Relaxed structures: Sr2AsI

Films of Sr2AsI with (11-20) faces were cut to different thicknesses. Each has the bulk's composition, and bare surfaces. Indices refer to the conventional cell of the ordered crystal (R-3m). The in-plane lattice was held at the bulk's, and all atoms relaxed.

The (11-20) surface of Sr2AsI (R-3m), 4.6 Å film, relaxed in HSE06:
8
Lattice="8.3083 0.0123 0 -2.577 7.5704 0 0 0 15.276" pbc="T T F"
I 4.154 0.006 6.327
As -1.288 3.785 6.615
Sr 1.091 1.997 6.821
Sr 4.64 5.585 6.821
Sr 5.928 1.8 8.455
Sr -0.197 5.783 8.455
As 0 0 8.661
I 2.866 3.791 8.949

The (11-20) surface of Sr2AsI (R-3m), 4.6 Å film, relaxed in PBEsol:
8
Lattice="8.1553 -0.0002 0 -2.5408 7.464 0 0 0 15.276" pbc="T T F"
I 4.078 0 6.338
As -1.27 3.732 6.617
Sr 1.093 1.952 6.807
Sr 4.522 5.511 6.807
Sr 5.792 1.779 8.469
Sr -0.178 5.684 8.469
As 0 0 8.659
I 2.807 3.732 8.938

The (11-20) surface of Sr2AsI (R-3m), 4.6 Å film, relaxed in r2SCAN:
8
Lattice="8.2876 0.0068 0 -2.5755 7.5662 0 0 0 15.276" pbc="T T F"
I 4.144 0.003 6.318
As -1.288 3.783 6.627
Sr 1.098 1.994 6.81
Sr 4.614 5.579 6.81
Sr 5.902 1.796 8.466
Sr -0.19 5.777 8.466
As 0 0 8.649
I 2.856 3.786 8.958

The (11-20) surface of Sr2AsI (R-3m), 9.1 Å film, relaxed in HSE06:
16
Lattice="8.3083 0.0123 0 -2.577 7.5704 0 0 0 19.8281" pbc="T T F"
I 4.154 0.006 6.536
As -1.288 3.785 6.475
Sr 1.021 1.937 6.676
Sr 4.71 5.646 6.676
As 0 0 8.722
Sr 5.957 2.015 8.66
Sr -0.226 5.568 8.66
I 2.866 3.791 8.775
I 4.154 0.006 11.053
As -1.288 3.785 11.106
Sr 1.063 1.782 11.168
Sr 4.669 5.8 11.168
Sr 5.999 1.861 13.152
Sr -0.267 5.722 13.152
I 2.866 3.791 13.293
As 0 0 13.353

The (11-20) surface of Sr2AsI (R-3m), 9.1 Å film, relaxed in PBEsol:
16
Lattice="8.1553 -0.0002 0 -2.5408 7.464 0 0 0 19.8281" pbc="T T F"
As -1.27 3.732 6.515
I 4.078 0 6.58
Sr 1.03 1.898 6.707
Sr 4.584 5.566 6.707
As 0 0 8.742
Sr 5.824 1.975 8.683
Sr -0.209 5.488 8.683
I 2.807 3.732 8.817
I 4.078 0 11.011
Sr 1.061 1.756 11.145
As -1.27 3.732 11.086
Sr 4.554 5.707 11.145
Sr 5.855 1.834 13.121
Sr -0.24 5.63 13.121
I 2.807 3.732 13.249
As 0 0 13.313

The (11-20) surface of Sr2AsI (R-3m), 9.1 Å film, relaxed in r2SCAN:
16
Lattice="8.2876 0.0068 0 -2.5755 7.5662 0 0 0 19.8281" pbc="T T F"
I 4.144 0.003 6.532
As -1.288 3.783 6.484
Sr 1.03 1.931 6.669
Sr 4.682 5.642 6.669
As 0 0 8.72
Sr 5.936 2.008 8.666
Sr -0.224 5.565 8.666
I 2.856 3.786 8.791
I 4.144 0.003 11.037
As -1.288 3.783 11.109
Sr 1.064 1.782 11.162
Sr 4.648 5.791 11.162
Sr 5.97 1.859 13.159
Sr -0.258 5.714 13.159
As 0 0 13.344
I 2.856 3.786 13.296

The (11-20) surface of Sr2AsI (R-3m), 13.7 Å film, relaxed in HSE06:
24
Lattice="8.3083 0.0123 0 -2.577 7.5704 0 0 0 24.3801" pbc="T T F"
As -1.288 3.785 6.444
I 4.154 0.006 6.496
Sr 1.014 1.946 6.632
Sr 4.717 5.637 6.632
As 0 0 8.681
Sr 5.94 2.016 8.651
Sr -0.208 5.567 8.651
I 2.866 3.791 8.761
As -1.288 3.785 11.025
I 4.154 0.006 11.085
Sr 1.024 1.755 11.071
Sr 4.708 5.827 11.071
Sr 5.996 2.042 13.309
I 2.866 3.791 13.295
Sr -0.265 5.541 13.309
As 0 0 13.355
I 4.154 0.006 15.62
Sr 1.08 1.781 15.73
As -1.288 3.785 15.699
Sr 4.651 5.801 15.73
Sr 6.006 1.851 17.748
Sr -0.274 5.731 17.748
As 0 0 17.936
I 2.866 3.791 17.884

The (11-20) surface of Sr2AsI (R-3m), 13.7 Å film, relaxed in PBEsol:
24
Lattice="8.1553 -0.0002 0 -2.5408 7.464 0 0 0 24.3801" pbc="T T F"
As -1.27 3.732 6.519
I 4.078 0 6.573
Sr 1.023 1.906 6.696
Sr 4.591 5.558 6.696
As 0 0 8.733
Sr 5.808 1.974 8.705
Sr -0.193 5.49 8.705
I 2.807 3.732 8.831
As -1.27 3.732 11.04
I 4.078 0 11.09
Sr 1.028 1.735 11.087
Sr 4.587 5.728 11.087
As 0 0 13.34
Sr 5.857 1.996 13.293
I 2.807 3.732 13.29
Sr -0.243 5.467 13.293
I 4.078 0 15.549
As -1.27 3.732 15.647
Sr 1.077 1.758 15.675
Sr 4.538 5.706 15.675
Sr 5.861 1.826 17.684
Sr -0.247 5.638 17.684
I 2.807 3.732 17.807
As 0 0 17.862

The (11-20) surface of Sr2AsI (R-3m), 13.7 Å film, relaxed in r2SCAN:
24
Lattice="8.2876 0.0068 0 -2.5755 7.5662 0 0 0 24.3801" pbc="T T F"
I 4.144 0.003 6.496
As -1.288 3.783 6.455
Sr 1.023 1.94 6.627
Sr 4.689 5.633 6.627
As 0 0 8.681
Sr 5.919 2.009 8.657
Sr -0.207 5.564 8.657
I 2.856 3.786 8.776
As -1.288 3.783 11.028
I 4.144 0.003 11.078
Sr 1.027 1.756 11.069
Sr 4.685 5.817 11.069
Sr 5.972 2.034 13.311
I 2.856 3.786 13.302
Sr -0.26 5.539 13.311
As 0 0 13.352
I 4.144 0.003 15.604
Sr 1.081 1.781 15.723
As -1.288 3.783 15.699
Sr 4.631 5.792 15.723
Sr 5.977 1.85 17.753
Sr -0.265 5.723 17.753
As 0 0 17.926
I 2.856 3.786 17.884

The (11-20) surface of Sr2AsI (R-3m), 18.2 Å film, relaxed in HSE06:
32
Lattice="8.3083 0.0123 0 -2.577 7.5704 0 0 0 28.9322" pbc="T T F"
As -1.288 3.785 6.411
I 4.154 0.006 6.463
Sr 1.014 1.946 6.598
Sr 4.718 5.637 6.598
As 0 0 8.648
Sr 5.94 2.018 8.621
Sr -0.208 5.565 8.621
I 2.866 3.791 8.731
I 4.154 0.006 11.042
Sr 1.017 1.762 11.029
As -1.288 3.785 10.995
Sr 4.715 5.821 11.029
As 0 0 13.314
Sr 5.973 2.04 13.297
I 2.866 3.791 13.29
Sr -0.242 5.543 13.297
I 4.154 0.006 15.642
Sr 1.047 1.757 15.635
As -1.288 3.785 15.618
Sr 4.685 5.825 15.635
As 0 0 17.938
Sr 6.003 2.036 17.903
I 2.866 3.791 17.89
Sr -0.272 5.547 17.903
I 4.154 0.006 20.201
Sr 1.08 1.779 20.311
As -1.288 3.785 20.285
Sr 4.651 5.803 20.311
Sr 6.006 1.851 22.335
Sr -0.275 5.731 22.335
As 0 0 22.522
I 2.866 3.791 22.47

The (11-20) surface of Sr2AsI (R-3m), 18.2 Å film, relaxed in PBEsol:
32
Lattice="8.1553 -0.0002 0 -2.5408 7.464 0 0 0 28.9322" pbc="T T F"
As -1.27 3.732 6.517
I 4.078 0 6.574
Sr 1.023 1.906 6.694
Sr 4.592 5.558 6.694
As 0 0 8.732
Sr 5.808 1.977 8.708
Sr -0.194 5.487 8.708
I 2.807 3.732 8.832
As -1.27 3.732 11.045
I 4.078 0 11.081
Sr 1.022 1.741 11.078
Sr 4.593 5.723 11.078
As 0 0 13.332
Sr 5.837 1.992 13.314
I 2.807 3.732 13.311
Sr -0.222 5.471 13.314
I 4.078 0 15.621
Sr 1.048 1.739 15.618
As -1.27 3.732 15.601
Sr 4.566 5.724 15.618
As 0 0 17.887
Sr 5.863 1.991 17.855
I 2.807 3.732 17.851
Sr -0.249 5.473 17.855
I 4.078 0 20.1
Sr 1.077 1.755 20.224
As -1.27 3.732 20.2
Sr 4.538 5.709 20.224
Sr 5.862 1.826 22.239
Sr -0.248 5.638 22.239
As 0 0 22.415
I 2.807 3.732 22.358

The (11-20) surface of Sr2AsI (R-3m), 18.2 Å film, relaxed in r2SCAN:
32
Lattice="8.2876 0.0068 0 -2.5755 7.5662 0 0 0 28.9322" pbc="T T F"
As -1.288 3.783 6.422
I 4.144 0.003 6.464
Sr 1.022 1.94 6.594
Sr 4.69 5.633 6.594
As 0 0 8.649
Sr 5.919 2.011 8.628
Sr -0.207 5.562 8.628
I 2.856 3.786 8.747
I 4.144 0.003 11.039
Sr 1.021 1.762 11.029
As -1.288 3.783 10.999
Sr 4.691 5.811 11.029
As 0 0 13.314
Sr 5.95 2.032 13.299
I 2.856 3.786 13.296
Sr -0.238 5.541 13.299
I 4.144 0.003 15.637
Sr 1.049 1.758 15.633
As -1.288 3.783 15.618
Sr 4.663 5.815 15.633
As 0 0 17.934
Sr 5.979 2.028 17.903
I 2.856 3.786 17.893
Sr -0.267 5.545 17.903
I 4.144 0.003 20.185
Sr 1.081 1.779 20.304
As -1.288 3.783 20.283
Sr 4.631 5.794 20.304
Sr 5.978 1.85 22.339
Sr -0.266 5.723 22.339
As 0 0 22.511
I 2.856 3.786 22.469
